Relaxed point defects in HfSn3O8 (P2/m)

Each is one defect in a periodic cell, named by the atoms that it adds and removes. Nearby atoms may have rearranged, and its site needn't be the most stable one. Unless it was free, the lattice is the bulk crystal's, which may come from another functional.

Hf in place of one O atom (Hf7O47Sn18, charge +5, atomic moments summing to 0.7 μB), loosely relaxed in r2SCAN:
72
Lattice="-0.0073 0 9.5717 0 9.6052 0 -9.5725 0 4.7431" pbc="T T T"
O -0.959 4.689 0.826
O -0.953 8.071 0.828
O -0.807 1.577 1.013
Sn -2.411 4.782 2.296
Sn -2.391 7.972 2.302
Sn -2.297 1.565 2.744
O -6.3 9.596 3.238
O -6.268 3.136 3.28
O -1.489 3.265 3.334
O -6.254 6.405 3.288
O -1.507 6.372 3.26
O -1.435 9.485 3.295
O -3.924 4.724 3.691
O -3.869 8.042 3.759
O -3.602 1.475 4.319
Hf -9.37 3.247 4.654
Sn -4.749 6.372 4.684
Hf -9.37 9.509 4.663
Sn -4.959 9.514 4.692
Sn -4.898 3.24 4.761
Hf -0.086 6.377 4.792
O -0.948 1.567 5.527
O -5.752 4.835 5.646
O -5.655 7.953 5.725
O -0.936 8.065 5.729
O -5.627 1.547 5.754
O -0.912 4.73 5.765
O -8.029 3.188 6.101
O -8.146 6.394 6.144
O -8.018 9.561 6.1
O -3.391 3.313 6.157
O -3.315 6.372 6.151
Hf -2.583 1.564 6.521
Sn -7.195 1.579 7.102
Sn -7.203 4.832 7.099
Sn -7.19 7.931 7.116
Sn -2.455 7.983 7.124
Sn -2.428 4.793 7.161
O -6.355 3.208 8.043
O -1.659 0.225 8.064
O -1.641 2.941 8.066
O -6.234 6.373 8.058
O -1.565 6.41 8.099
O -6.393 9.562 8.084
O -4.087 1.547 8.386
O -8.688 1.596 8.483
O -8.692 4.83 8.528
O -8.674 7.917 8.54
O -3.867 4.719 8.634
O -3.904 8.06 8.592
Sn -2.421 1.589 9.446
Hf -9.444 9.532 9.442
Hf -9.473 3.244 9.476
Sn -5.005 3.237 9.507
Sn -4.768 6.382 9.488
Sn -5.01 9.533 9.523
Hf -0.092 6.382 9.565
O -5.742 1.587 10.443
O -5.688 4.82 10.506
O -5.688 7.94 10.507
O -3.251 0.195 10.867
O -3.253 2.948 10.861
O -8.064 3.2 10.948
O -8.112 6.366 10.928
O -3.294 6.392 10.913
O -8.064 9.576 10.93
Sn -7.216 1.586 11.868
Sn -7.162 4.818 11.911
Sn -7.208 7.935 11.87
O -8.677 1.573 13.296
O -8.685 4.836 13.292
O -8.696 7.93 13.281

Sn in place of one O atom (Hf6O47Sn19, charge +2), loosely relaxed in r2SCAN:
72
Lattice="-0.0073 0 9.5717 0 9.6052 0 -9.5725 0 4.7431" pbc="T T T"
O -0.884 1.562 0.892
O -0.902 4.805 0.946
O -0.887 8.047 0.893
Sn -2.26 1.691 2.323
Sn -2.261 7.912 2.325
Sn -2.424 4.8 2.379
O -6.371 0.001 3.178
O -1.531 0 3.312
O -1.38 3.254 3.272
O -1.381 6.35 3.275
O -6.276 6.435 3.345
O -6.277 3.169 3.35
O -3.775 1.909 3.649
Sn -4.474 0.005 3.717
O -3.773 7.704 3.655
O -3.856 4.8 3.872
Hf -9.443 0.001 4.733
Hf -9.535 3.241 4.781
Sn -4.805 3.22 4.809
Hf -0.022 3.23 4.813
Hf -9.545 6.368 4.773
Sn -4.807 6.382 4.802
Hf -0.025 6.376 4.817
Hf -0.075 9.604 4.819
O -1.009 1.597 5.727
O -0.98 4.801 5.728
O -1.005 8.009 5.728
O -5.718 4.801 5.751
O -5.707 1.694 5.882
O -5.712 7.907 5.874
O -8.072 0.001 6.276
O -8.117 3.232 6.266
O -3.34 3.16 6.293
O -8.119 6.373 6.259
O -3.346 6.437 6.282
Sn -4.576 9.594 6.346
Sn -7.252 1.656 7.219
Sn -7.157 4.804 7.223
Sn -2.453 4.808 7.171
Sn -7.256 7.946 7.215
Sn -2.293 1.669 7.315
Sn -2.319 7.952 7.301
O -6.074 9.599 7.97
O -1.42 0.005 8.127
O -1.461 6.352 8.148
O -6.297 3.203 8.194
O -1.454 3.273 8.157
O -6.299 6.403 8.196
O -8.677 1.578 8.647
O -3.927 4.803 8.592
O -8.679 8.026 8.646
O -3.844 1.559 8.702
O -8.646 4.802 8.654
O -3.841 8.033 8.73
Sn -4.792 3.214 9.577
Sn -4.796 6.386 9.586
Sn -4.812 9.601 9.666
O -5.748 1.604 10.49
O -5.755 7.999 10.495
O -5.67 4.799 10.564
O -3.236 3.221 10.904
O -3.242 6.378 10.915
O -8.18 0.002 10.98
O -8.125 3.245 11.006
O -8.125 6.359 11.007
O -3.508 0.001 11.29
Sn -7.261 1.638 11.889
Sn -7.265 7.968 11.891
Sn -7.143 4.802 11.987
O -8.656 1.629 13.374
O -8.623 4.804 13.411
O -8.654 7.979 13.377

Sn in place of one O atom (Hf6O47Sn19, charge +4), loosely relaxed in r2SCAN:
72
Lattice="-0.0073 0 9.5717 0 9.6052 0 -9.5725 0 4.7431" pbc="T T T"
O -0.915 1.601 0.911
O -0.867 4.816 0.945
O -0.866 7.993 0.945
Sn -2.369 1.6 2.349
Sn -2.367 4.839 2.338
Sn -2.366 7.968 2.336
O -6.272 0.134 3.336
O -6.273 3.07 3.332
O -1.529 3.208 3.33
O -6.268 6.404 3.327
O -1.418 6.403 3.273
O -1.529 9.598 3.33
O -3.831 4.896 3.775
O -3.829 7.906 3.775
O -3.822 1.599 3.857
Sn -4.57 3.303 4.663
Sn -4.568 9.499 4.661
Sn -4.838 6.401 4.79
Hf -0.173 3.268 4.859
Hf -0.172 9.541 4.859
Sn -6.856 1.604 4.956
O -5.72 4.734 5.631
O -5.723 8.071 5.626
O -0.971 4.889 5.722
O -0.97 7.92 5.722
O -0.992 1.601 5.776
O -7.994 0.18 6.188
O -7.997 3.024 6.189
O -3.333 3.205 6.241
O -8.043 6.404 6.184
O -3.335 9.6 6.241
O -3.402 6.403 6.253
Sn -7.15 4.8 7.136
Sn -7.151 8.008 7.133
Sn -2.433 1.599 7.191
Sn -2.424 4.845 7.179
Sn -2.423 7.96 7.179
Sn -7.233 1.6 7.685
O -6.167 3.231 8.07
O -1.491 3.215 8.097
O -6.252 6.405 8.09
O -1.459 6.403 8.128
O -6.168 9.574 8.072
O -1.49 9.591 8.097
O -3.836 1.599 8.644
O -8.663 4.72 8.553
O -3.858 4.82 8.63
O -3.857 7.983 8.63
O -8.664 8.087 8.551
O -8.773 1.602 8.816
Hf -9.51 6.405 9.459
Sn -4.714 3.232 9.555
Hf -0.13 3.253 9.559
Sn -4.813 6.402 9.572
Sn -4.714 9.571 9.555
Hf -0.129 9.556 9.559
O -5.778 1.6 10.292
O -5.699 4.774 10.518
O -5.697 8.031 10.521
O -3.325 0.002 11.037
O -3.325 3.199 11.038
O -8.154 3.266 10.979
O -8.093 6.405 10.986
O -3.299 6.403 10.96
O -8.154 9.542 10.979
Sn -7.263 1.601 11.616
Sn -7.176 4.815 11.937
Sn -7.176 7.995 11.938
O -8.553 1.602 13.385
O -8.61 4.749 13.413
O -8.61 8.059 13.413
Hf -9.507 6.404 14.267

Sn in place of one O atom (Hf6O47Sn19, charge +6), loosely relaxed in r2SCAN:
72
Lattice="-0.0073 0 9.5717 0 9.6052 0 -9.5725 0 4.7431" pbc="T T T"
Hf -0.018 6.401 0.076
O -0.922 1.599 0.764
O -0.862 4.734 1.052
O -0.863 8.068 1.052
Sn -2.437 1.598 1.993
Sn -2.422 4.823 2.369
Sn -2.426 7.977 2.364
O -6.335 3.221 3.337
O -6.333 9.579 3.335
O -6.21 6.401 3.384
O -1.578 6.402 3.384
O -1.505 0.23 3.487
O -1.5 2.978 3.479
O -3.934 1.599 3.733
O -3.828 4.723 3.853
O -3.823 8.079 3.854
Sn -4.934 3.237 4.737
Sn -4.931 9.563 4.736
Sn -2.267 1.608 4.814
Hf -9.417 3.243 4.751
Sn -4.676 6.401 4.751
Hf -9.415 9.559 4.752
Hf -0.153 6.4 4.889
O -0.854 4.62 5.65
O -0.858 8.177 5.656
O -5.62 1.597 5.772
O -5.527 4.803 5.814
O -5.523 7.999 5.815
O -3.075 0.258 6.131
O -3.085 2.952 6.127
O -7.965 6.403 6.09
O -3.113 6.4 6.104
O -8.01 3.2 6.228
O -8.011 9.601 6.23
Sn -7.094 4.86 7.109
Sn -7.091 7.944 7.112
Sn -7.14 1.597 7.175
Sn -2.329 4.793 7.153
Sn -2.327 8.004 7.156
Sn -2.461 1.595 7.771
O -1.409 3.22 8.119
O -6.166 6.401 8.063
O -1.448 6.397 8.099
O -1.41 9.575 8.126
O -6.513 3.225 8.295
O -6.494 9.58 8.282
O -3.896 4.707 8.517
O -8.637 5.04 8.469
O -8.635 7.769 8.474
O -3.893 8.095 8.519
O -8.726 1.596 8.609
O -4.136 1.602 8.705
Hf -9.135 3.418 9.332
Hf -9.151 9.383 9.337
Sn -4.722 6.401 9.484
Sn -4.951 3.264 9.638
Sn -4.95 9.542 9.635
O -5.705 4.885 10.532
O -5.702 7.919 10.532
O -5.692 1.599 10.616
O -3.271 6.399 10.929
O -8.072 3.21 10.984
O -3.334 3.258 10.957
O -8.163 6.4 11.019
O -3.334 9.545 10.957
O -8.072 9.591 10.981
Sn -7.198 1.596 11.956
Sn -7.183 4.86 11.97
Sn -7.183 7.94 11.967
O -8.629 1.597 13.374
O -8.674 4.843 13.384
O -8.674 7.959 13.383

Sn in place of one O atom (Hf6O47Sn19, charge +3, atomic moments summing to 0.8 μB), loosely relaxed in r2SCAN:
72
Lattice="-0.0073 0 9.5717 0 9.6052 0 -9.5725 0 4.7431" pbc="T T T"
O -0.902 1.563 0.879
O -0.919 4.804 0.942
O -0.903 8.044 0.88
O -3.519 0.001 1.744
Sn -2.243 1.686 2.343
Sn -2.245 7.919 2.344
Sn -2.433 4.802 2.374
O -6.4 0.001 3.232
O -1.514 0 3.311
O -6.253 3.158 3.345
O -1.39 3.259 3.278
O -1.391 6.346 3.28
O -6.252 6.447 3.342
Sn -4.502 0.003 3.694
O -3.72 1.831 3.771
O -3.72 7.779 3.774
O -3.856 4.801 3.88
Hf -9.461 0 4.724
Hf -0.056 0 4.809
Hf -9.538 3.246 4.777
Sn -4.806 3.218 4.82
Hf -0.013 3.236 4.809
Hf -9.541 6.36 4.773
Sn -4.808 6.387 4.815
Hf -0.015 6.37 4.812
O -0.992 1.599 5.726
O -0.984 4.802 5.722
O -0.989 8.007 5.726
O -5.716 1.624 5.815
O -5.713 4.802 5.757
O -5.718 7.978 5.814
O -8.109 3.238 6.249
O -8.109 6.367 6.245
O -8.093 0.001 6.263
O -3.351 3.155 6.303
O -3.353 6.446 6.296
Sn -4.585 9.601 6.435
Sn -7.27 1.657 7.19
Sn -7.151 4.803 7.227
Sn -2.458 4.805 7.165
Sn -7.273 7.947 7.189
Sn -2.27 1.685 7.3
Sn -2.282 7.927 7.292
O -6.09 9.603 7.97
O -1.452 0.001 8.098
O -6.275 3.183 8.16
O -1.459 3.28 8.157
O -1.462 6.334 8.152
O -6.278 6.422 8.163
O -3.868 1.534 8.644
O -8.675 1.584 8.638
O -8.635 4.802 8.647
O -3.914 4.803 8.606
O -8.676 8.021 8.638
O -3.868 8.064 8.657
Sn -4.793 3.21 9.571
Sn -4.795 6.393 9.575
Sn -4.816 9.603 9.677
O -5.733 1.601 10.513
O -5.675 4.801 10.546
O -5.737 8.005 10.515
O -3.274 3.193 10.947
O -8.157 0.001 10.975
O -8.115 3.252 11.003
O -8.116 6.352 11.004
O -3.278 6.41 10.955
Sn -7.276 1.645 11.89
Sn -7.277 7.96 11.89
Sn -7.128 4.802 11.991
O -8.678 1.629 13.36
O -8.611 4.802 13.414
O -8.676 7.977 13.362

Sn in place of one O atom (Hf6O47Sn19, charge +5, atomic moments summing to 0.7 μB), loosely relaxed in r2SCAN:
72
Lattice="-0.0073 0 9.5717 0 9.6052 0 -9.5725 0 4.7431" pbc="T T T"
Hf -0.019 6.402 0.051
O -0.937 1.599 0.773
O -0.872 4.755 1.022
O -0.873 8.05 1.021
Sn -2.441 1.599 2.041
Sn -2.407 4.814 2.376
Sn -2.407 7.993 2.375
O -6.291 3.215 3.336
O -6.288 9.586 3.337
O -1.497 0.176 3.411
O -1.494 3.025 3.408
O -6.219 6.4 3.377
O -1.555 6.403 3.38
O -3.829 1.599 3.801
O -3.825 4.741 3.85
O -3.825 8.059 3.851
Sn -4.697 6.4 4.748
Hf -9.443 3.238 4.756
Sn -4.879 3.229 4.754
Hf -9.441 9.565 4.755
Sn -4.877 9.571 4.755
Sn -2.115 1.603 4.892
Hf -0.14 6.4 4.893
O -5.644 1.598 5.745
O -0.868 4.631 5.656
O -0.871 8.169 5.658
O -5.555 4.802 5.792
O -5.553 7.998 5.793
O -3.16 0.206 6.148
O -3.161 2.993 6.148
O -7.988 6.401 6.102
O -3.146 6.399 6.114
O -8.032 3.204 6.231
O -8.031 9.598 6.23
Sn -2.354 4.786 7.142
Sn -7.102 4.854 7.111
Sn -7.101 7.947 7.111
Sn -2.356 8.014 7.142
Sn -7.137 1.598 7.159
Sn -2.472 1.597 7.725
O -1.431 3.223 8.127
O -6.176 6.4 8.068
O -1.456 6.4 8.078
O -1.432 9.576 8.128
O -6.47 3.221 8.262
O -6.46 9.582 8.254
O -3.898 4.723 8.532
O -8.634 5.011 8.494
O -8.634 7.796 8.496
O -3.897 8.079 8.533
O -8.702 1.596 8.583
O -4.122 1.6 8.707
Hf -9.173 3.388 9.35
Hf -9.181 9.413 9.354
Sn -4.726 6.4 9.499
Sn -4.941 3.261 9.635
Sn -4.94 9.544 9.633
O -5.712 4.879 10.528
O -5.71 7.924 10.527
O -5.696 1.599 10.607
O -8.063 3.204 10.984
O -3.343 3.253 10.96
O -8.157 6.401 11.027
O -3.276 6.403 10.951
O -8.061 9.595 10.983
O -3.344 9.553 10.959
Sn -7.182 1.597 11.972
Sn -7.175 4.848 11.973
Sn -7.173 7.952 11.973
O -8.628 1.599 13.379
O -8.669 4.828 13.378
O -8.668 7.975 13.378

One O vacancy (Hf12O95Sn36, charge +2), loosely relaxed in r2SCAN:
143
Lattice="-9.5762 0 9.529 -9.5689 -9.6052 -0.0428 9.5689 -9.6052 0.0428" pbc="T T T"
Sn -4.793 -12.885 -0.014
Hf -0.008 -12.808 0.009
Sn 4.776 -12.728 0.03
Hf -0.001 -9.607 0.009
Hf -0.001 -6.402 0.01
Hf -0.008 -3.201 0.009
O 3.873 -14.388 0.917
O -5.695 -11.226 0.874
O -0.959 -11.205 0.929
O 3.842 -11.168 0.949
O -0.965 -8.005 0.923
O 3.847 -8.004 0.944
O -0.959 -4.803 0.93
O 3.842 -4.84 0.948
O -0.902 -17.61 0.958
O -0.912 -14.425 0.951
O -0.912 -1.584 0.951
O 1.564 -16.066 1.424
O -3.334 -16.015 1.45
O -3.345 -12.819 1.449
O -3.415 -9.587 1.45
O -8.004 -9.547 1.381
O 1.48 -12.811 1.471
O 1.457 -9.601 1.479
O 6.235 -9.599 1.492
O -3.415 -6.421 1.45
O 1.457 -6.408 1.479
O -3.345 -3.189 1.451
O 1.48 -3.198 1.47
Sn -2.414 -17.61 2.386
Sn -7.165 -14.416 2.368
Sn -2.411 -14.417 2.384
Sn -7.154 -11.205 2.353
Sn -2.418 -11.22 2.384
Sn 2.403 -11.198 2.411
Sn -2.406 -8.005 2.381
Sn 2.401 -8.004 2.414
Sn -7.154 -4.804 2.353
Sn -2.417 -4.788 2.386
Sn -2.411 -1.591 2.384
Sn -7.328 -8.004 2.534
O -6.183 -9.556 3.209
O -6.183 -6.453 3.21
O -6.244 -16.012 3.312
O -1.488 -16.012 3.336
O -6.235 -12.803 3.291
O -1.472 -12.815 3.312
O -11.057 -9.601 3.293
O -1.489 -9.612 3.301
O -1.489 -6.397 3.301
O -6.235 -3.205 3.291
O -1.472 -3.193 3.312
O 3.325 -9.602 3.355
O -8.634 -11.165 3.804
O -3.872 -11.203 3.832
O 0.932 -11.198 3.85
O -3.843 -8.004 3.845
O -8.634 -4.843 3.804
O -3.872 -4.806 3.832
O 0.933 -4.81 3.849
O -3.851 -17.609 3.875
O -3.855 -14.41 3.864
O -8.723 -8.004 3.893
O 0.923 -8.004 3.86
O -3.855 -1.599 3.864
Hf -9.546 -12.819 4.717
Sn -4.796 -16.008 4.773
Sn -4.798 -12.805 4.77
Hf 0.022 -12.795 4.76
Hf -9.627 -9.624 4.797
Sn -4.779 -9.601 4.765
Hf -0.005 -9.606 4.786
Hf -9.626 -6.385 4.797
Sn -4.779 -6.408 4.765
Hf -0.005 -6.404 4.786
Sn -4.798 -3.203 4.77
Sn -4.796 -0.001 4.774
O -5.715 -17.609 5.719
O -10.491 -14.402 5.661
O -5.722 -14.409 5.713
O -0.935 -14.38 5.718
O -10.504 -11.235 5.675
O -5.744 -11.19 5.661
O -0.923 -11.213 5.704
O -10.543 -8.005 5.712
O -5.752 -8.004 5.651
O -0.929 -8.005 5.712
O -5.744 -4.819 5.661
O -5.722 -1.6 5.713
O -8.089 -16.001 6.228
O -8.098 -12.798 6.21
O -3.337 -12.786 6.219
O -8.119 -9.601 6.224
O -3.332 -9.6 6.223
O -8.119 -6.408 6.224
O -3.332 -6.409 6.223
O -8.098 -3.211 6.21
O -3.337 -3.222 6.219
O -3.383 -16.003 6.297
O -12.952 -9.611 6.254
O 1.48 -9.614 6.271
Sn -2.388 -14.375 7.139
Sn -11.957 -11.238 7.096
Sn -12.003 -8.004 7.143
Sn -7.179 -17.61 7.151
Sn -7.181 -14.393 7.165
Sn -7.176 -11.196 7.156
Sn -2.401 -11.197 7.151
Sn -7.178 -8.005 7.161
Sn -2.406 -8.004 7.155
Sn -7.177 -4.813 7.156
Sn -2.401 -4.812 7.15
Sn -7.18 -1.616 7.165
O -11.034 -16.015 8.051
O -11.034 -12.829 8.052
O -6.242 -12.793 8.089
O -15.814 -9.587 8.117
O -11.114 -9.61 8.097
O -6.241 -9.599 8.079
O -1.464 -9.598 8.094
O -11.114 -6.398 8.097
O -6.241 -6.41 8.079
O -11.034 -3.179 8.053
O -6.242 -3.215 8.088
O -6.245 -16.026 8.16
O -8.646 -17.609 8.587
O -8.635 -14.408 8.617
O -3.822 -14.284 8.596
O -13.39 -11.329 8.553
O -8.664 -11.204 8.6
O -3.849 -11.173 8.624
O -8.674 -8.004 8.595
O -3.848 -8.004 8.623
O -8.665 -4.804 8.6
O -3.849 -4.836 8.623
O -8.634 -1.6 8.617
O -13.537 -8.004 8.695
Sn -14.249 -9.765 9.396
Sn -14.249 -6.243 9.397
Hf -9.586 -16.011 9.514
Sn -4.788 -9.585 9.547
Sn -4.787 -6.423 9.547
Hf -0.017 -9.603 9.557
